Relaxed point defects in Cd6SnO8 (Fm-3m)

Each is one defect in a periodic cell, named by the atoms that it adds and removes. Nearby atoms may have rearranged, and its site needn't be the most stable one. Unless it was free, the lattice is the bulk crystal's, which may come from another functional.

One O vacancy (Cd36O47Sn6), relaxed in r2SCAN:
89
Lattice="9.3697 -4.6848 4.6848 -4.6848 4.6848 9.3697 -28.1091 9.3697 18.7394" pbc="T T T"
O 0.009 0.01 2.087
Cd 4.687 -2.343 2.341
O 4.684 -2.081 4.685
O -4.686 2.081 4.685
Cd -2.342 2.342 4.685
Cd 4.691 -2.342 7.027
Cd -2.342 0 7.029
Cd 2.341 -0.002 7.028
O -7.028 2.316 7.027
Cd -4.685 2.342 7.028
O -2.343 2.343 7.028
O -0.002 -0.003 7.286
O -2.084 0.003 9.374
Sn 0 0 9.37
O 2.084 0 9.37
Cd -7.027 2.343 9.369
Cd -2.341 2.342 9.371
O -4.682 2.604 9.373
Sn -14.055 4.685 9.37
O -11.971 4.684 9.37
Sn -4.686 4.683 9.368
O 0.001 0 11.454
O -14.057 4.687 11.453
Cd -2.341 0.006 11.714
Cd 2.342 -0.006 11.711
O -7.028 2.342 11.712
Cd -4.684 2.342 11.714
O -2.341 2.37 11.714
Cd -11.714 4.686 11.712
Cd -7.027 4.685 11.713
O -9.371 4.684 11.974
O -18.749 6.772 14.045
O 2.604 0.001 14.055
O -4.687 2.084 14.057
Cd -7.027 2.34 14.055
Cd -2.344 2.342 14.056
O -9.38 2.598 14.064
O -11.456 4.675 14.065
Sn -9.368 4.686 14.053
O -7.289 4.682 14.058
O -9.38 4.675 16.141
Cd -9.398 2.342 16.397
O -7.056 2.342 16.397
Cd -4.692 2.342 16.397
O -2.342 2.342 16.397
Cd -16.397 4.686 16.396
Cd -11.713 4.657 16.397
O -21.08 7.025 16.37
Cd -18.737 7.029 16.398
O -16.397 7.027 16.397
Cd -14.056 7.029 16.396
O -14.045 4.675 16.653
Cd -7.027 2.345 18.74
Cd -2.344 2.343 18.738
O -4.687 2.601 18.738
O -16.136 4.685 18.739
Sn -14.056 4.686 18.741
O -11.968 4.675 18.729
O -14.054 6.766 18.739
Cd -21.08 7.026 18.733
Cd -16.397 7.029 18.745
O -18.738 7.286 18.739
O -20.823 9.366 18.736
O -14.052 4.682 20.82
Cd -16.396 4.685 21.082
Cd -11.71 4.684 21.082
O -21.082 7.027 21.082
Cd -18.741 7.028 21.08
O -16.397 7.028 21.108
Cd -14.055 7.027 21.082
Cd -25.766 9.398 21.082
Cd -21.082 9.369 21.08
O -9.366 4.687 21.341
O -23.434 9.379 21.337
O -16.652 4.695 23.434
O -18.73 6.771 23.434
Cd -21.082 7.028 23.423
O -25.511 9.38 23.414
Sn -23.423 9.369 23.425
O -21.343 9.373 23.421
Cd -16.397 7.027 23.452
O -23.425 9.37 25.505
O -21.055 7.027 25.766
Cd -18.711 7.028 25.766
Cd -28.108 11.71 25.767
Cd -16.396 7.027 28.081
O -18.73 7.283 28.099
O -28.105 11.453 28.107
O -23.424 9.37 30.713
